Relaxed structures: AlAgF6

A uniaxial stress strained AlAgF6 along [0001]. Positive strain is tensile. The atoms and the rest of the lattice relaxed, so that the only stress is the imposed one.

AlAgF6 (R-3), relaxed in AM05 (SIESTA):
{"group": "R-3", "cell": {"a": 4.917, "c": 13.685}, "sites": [["Ag", "3a", 0, 0, 0], ["Al", "3b", 0, 0, 0.5], ["F", "18f", 0.0038, 0.3083, 0.4238]]}

AlAgF6 (R-3), -1% uniaxial strain along [0001], relaxed in r2SCAN (VASP):
{"group": "R-3", "cell": {"a": 4.922, "c": 13.399}, "sites": [["Ag", "3a", 0, 0, 0], ["Al", "3b", 0, 0, 0.5], ["F", "18f", 0.0053, 0.3043, 0.5767]]}

AlAgF6 (R-3), -1% uniaxial strain along [0001], relaxed in PBEsol (VASP):
{"group": "R-3", "cell": {"a": 4.976, "c": 13.363}, "sites": [["Ag", "3a", 0, 0, 0], ["Al", "3b", 0, 0, 0.5], ["F", "18f", 0.0118, 0.3063, 0.5769]]}

AlAgF6 (R-3), -1% uniaxial strain along [0001], relaxed in AM05 (SIESTA):
{"group": "R-3", "cell": {"a": 4.949, "c": 13.545}, "sites": [["Ag", "3a", 0, 0, 0], ["Al", "3b", 0, 0, 0.5], ["F", "18f", 0.0029, 0.6963, 0.4234]]}

AlAgF6 (R-3), -2% uniaxial strain along [0001], relaxed in r2SCAN (VASP):
{"group": "R-3", "cell": {"a": 4.946, "c": 13.264}, "sites": [["Ag", "3a", 0, 0, 0], ["Al", "3b", 0, 0, 0.5], ["F", "18f", 0.0054, 0.7019, 0.5771]]}

AlAgF6 (R-3), -2% uniaxial strain along [0001], relaxed in PBEsol (VASP):
{"group": "R-3", "cell": {"a": 5.002, "c": 13.228}, "sites": [["Ag", "3a", 0, 0, 0], ["Al", "3b", 0, 0, 0.5], ["F", "18f", 0.0122, 0.7067, 0.5772]]}

AlAgF6 (R-3), -2% uniaxial strain along [0001], relaxed in AM05 (SIESTA):
{"group": "R-3", "cell": {"a": 4.968, "c": 13.408}, "sites": [["Ag", "3a", 0, 0, 0], ["Al", "3b", 0, 0, 0.5], ["F", "18f", 0.0037, 0.3065, 0.4231]]}

AlAgF6 (R-3), -3% uniaxial strain along [0001], relaxed in r2SCAN (VASP):
{"group": "R-3", "cell": {"a": 4.971, "c": 13.128}, "sites": [["Ag", "3a", 0, 0, 0], ["Al", "3b", 0, 0, 0.5], ["F", "18f", 0.0058, 0.3028, 0.5774]]}

AlAgF6 (R-3), -3% uniaxial strain along [0001], relaxed in PBEsol (VASP):
{"group": "R-3", "cell": {"a": 5.028, "c": 13.093}, "sites": [["Ag", "3a", 0, 0, 0], ["Al", "3b", 0, 0, 0.5], ["F", "18f", 0.0126, 0.7078, 0.5776]]}

AlAgF6 (R-3), -3% uniaxial strain along [0001], relaxed in AM05 (SIESTA):
{"group": "R-3", "cell": {"a": 4.987, "c": 13.271}, "sites": [["Ag", "3a", 0, 0, 0], ["Al", "3b", 0, 0, 0.5], ["F", "18f", 0.0041, 0.6979, 0.4228]]}

AlAgF6 (R-3), -3% uniaxial strain along [0001], other dimensions held, relaxed in r2SCAN (VASP):
{"group": "R-3", "cell": {"a": 4.899, "c": 13.128}, "sites": [["Ag", "3a", 0, 0, 0], ["Al", "3b", 0, 0, 0.5], ["F", "18f", 0.0027, 0.6979, 0.4226]]}

AlAgF6 (R-3), -3% uniaxial strain along [0001], other dimensions held, relaxed in PBEsol (VASP):
{"group": "R-3", "cell": {"a": 4.953, "c": 13.093}, "sites": [["Ag", "3a", 0, 0, 0], ["Al", "3b", 0, 0, 0.5], ["F", "18f", 0.0034, 0.6993, 0.5776]]}

AlAgF6 (R-3), -3% uniaxial strain along [0001], other dimensions held, relaxed in AM05 (SIESTA):
{"group": "R-3", "cell": {"a": 4.924, "c": 13.271}, "sites": [["Ag", "3a", 0, 0, 0], ["Al", "3b", 0, 0, 0.5], ["F", "18f", 0.0105, 0.6984, 0.4228]]}
